Relaxed structures: Fm-3m Au(111) on P63/m Si3N4(0001)

7 cells of Au(111) on 1 of Si3N4(0001), with [12-3] along [11-20]; the film is strained by −1.2% and −1.2% in the plane and +1.8% along its normal. The learned potential PET-MAD placed the film on the substrate, for up to three pairs of terminations. DFT then relaxed up to 6 Å on each side of the interface, with the rest of the substrate held and the rest of the film rigid, and the same atoms of each slab alone.

The interface (Au35N52Si39), relaxed in r2SCAN+rVV10:
126
Lattice="7.5971 0 0 -3.7985 6.5793 0 0 0 43.2" pbc="T T F"
N -0.004 4.39 6.844
N 5.223 0.261 7.037
N 1.411 1.934 7.044
N 4.756 4.396 7.041
Si 0.042 2.711 7.31
Si -1.481 5.187 7.313
Si 1.431 5.266 7.308
Si 5.189 1.179 8.442
Si 2.226 1.498 8.443
Si 3.978 3.906 8.444
N 3.799 2.194 8.5
N -1.04 2.274 8.54
N 2.345 4.546 8.541
N -1.315 6.343 8.542
N 5.251 0.237 9.963
N 1.377 1.915 9.963
Si -0.185 2.654 10.014
N -0.002 4.386 9.961
N 4.764 4.431 9.964
Si 1.59 5.095 10.016
Si -1.41 5.412 10.017
Si 5.178 1.157 11.426
Si 2.211 1.518 11.425
N -1.023 2.185 11.44
N 3.799 2.193 11.43
Si 4.006 3.905 11.426
N 2.416 4.599 11.439
N -1.394 6.373 11.44
N 5.205 0.201 12.882
N 1.37 1.972 12.882
Si -0.215 2.672 12.882
N 0 4.386 12.882
N 4.821 4.407 12.882
Si 1.592 5.057 12.882
Si -1.377 5.43 12.882
Si 5.176 1.149 14.333
Si 2.206 1.522 14.333
N -1.022 2.172 14.333
N 3.799 2.193 14.333
Si 4.014 3.907 14.333
N 2.428 4.608 14.333
N -1.406 6.378 14.333
N 5.205 0.201 15.784
N 1.37 1.972 15.784
Si -0.215 2.672 15.784
N 0 4.386 15.784
N 4.821 4.407 15.784
Si 1.592 5.057 15.784
Si -1.377 5.43 15.784
Si 5.176 1.149 17.236
Si 2.206 1.522 17.236
N -1.022 2.172 17.236
N 3.799 2.193 17.236
Si 4.014 3.907 17.236
N 2.428 4.608 17.236
N -1.406 6.378 17.236
N 5.205 0.201 18.687
N 1.37 1.972 18.687
Si -0.215 2.672 18.687
N 0 4.386 18.687
N 4.821 4.407 18.687
Si 1.592 5.057 18.687
Si -1.377 5.43 18.687
Si 5.181 1.156 20.138
Si 2.21 1.514 20.138
N -1.017 2.181 20.142
N 3.799 2.193 20.131
Si 4.005 3.908 20.138
N 2.417 4.607 20.141
N -1.401 6.369 20.141
N 5.211 0.218 21.586
N 1.383 1.956 21.586
Si -0.194 2.662 21.593
N 0 4.386 21.642
N 4.802 4.403 21.585
Si 1.59 5.079 21.592
Si -1.396 5.416 21.592
N -1.015 2.163 23.043
N 2.431 4.615 23.043
N -1.415 6.376 23.043
Si 5.167 1.162 23.061
Si 2.223 1.523 23.062
N 3.799 2.192 23.055
Si 4.007 3.892 23.061
N 5.085 0.181 24.43
N 1.415 2.081 24.432
N 4.895 4.312 24.43
Si -0.16 2.631 24.461
Si 1.596 5.122 24.458
Si -1.439 5.398 24.458
N 0 4.384 24.592
Au 4.375 0.654 26.474
Au 2.179 2.464 26.474
Au 4.842 3.474 26.48
Au -0.629 1.604 26.622
Au 2.724 5.245 26.622
Au -2.105 6.324 26.617
Au 0 4.389 26.979
Au 3.806 2.196 28.823
Au 5.993 0.295 29.026
Au 1.067 1.259 29.021
Au 4.363 5.041 29.022
Au -1.15 3.124 29.12
Au 1.683 4.024 29.115
Au -0.51 6.029 29.119
Au 0.005 0.021 31.453
Au 2.718 0.961 31.453
Au 5.431 1.901 31.453
Au 0.547 2.841 31.453
Au 3.261 3.781 31.453
Au -1.623 4.721 31.453
Au 1.09 5.66 31.453
Au 4.347 0.642 33.871
Au -0.537 1.582 33.871
Au 2.177 2.522 33.871
Au 4.89 3.461 33.871
Au 0.006 4.401 33.871
Au 2.719 5.341 33.871
Au -2.165 6.281 33.871
Au 5.977 0.329 36.349
Au 1.093 1.268 36.349
Au 3.806 2.208 36.349
Au -1.078 3.148 36.349
Au 1.636 4.088 36.349
Au 4.349 5.028 36.349
Au -0.535 5.968 36.349

The strained slab of Fm-3m Au(111) alone (Au35), relaxed in r2SCAN+rVV10:
35
Lattice="7.5971 0 0 -3.7985 6.5793 0 0 0 23.04" pbc="T T F"
Au 4.338 0.601 6.693
Au -0.546 1.541 6.693
Au 2.168 2.481 6.693
Au 4.881 3.421 6.693
Au -0.003 4.36 6.693
Au 2.71 5.3 6.693
Au -2.174 6.24 6.693
Au 5.976 0.294 9.134
Au 1.092 1.234 9.134
Au 3.805 2.174 9.134
Au -1.079 3.113 9.134
Au 1.634 4.053 9.134
Au 4.348 4.993 9.134
Au -0.536 5.933 9.134
Au 2.724 0.933 11.522
Au 5.437 1.873 11.522
Au 0.553 2.813 11.522
Au 3.266 3.753 11.522
Au -1.617 4.693 11.522
Au 1.096 5.633 11.522
Au -3.788 6.573 11.522
Au 4.353 0.614 13.94
Au -0.531 1.554 13.94
Au 2.182 2.494 13.94
Au 4.896 3.434 13.94
Au 0.012 4.374 13.94
Au 2.725 5.314 13.94
Au -2.159 6.253 13.94
Au 5.983 0.301 16.419
Au 1.099 1.241 16.419
Au 3.812 2.181 16.419
Au -1.072 3.121 16.419
Au 1.642 4.061 16.419
Au 4.355 5 16.419
Au -0.529 5.94 16.419
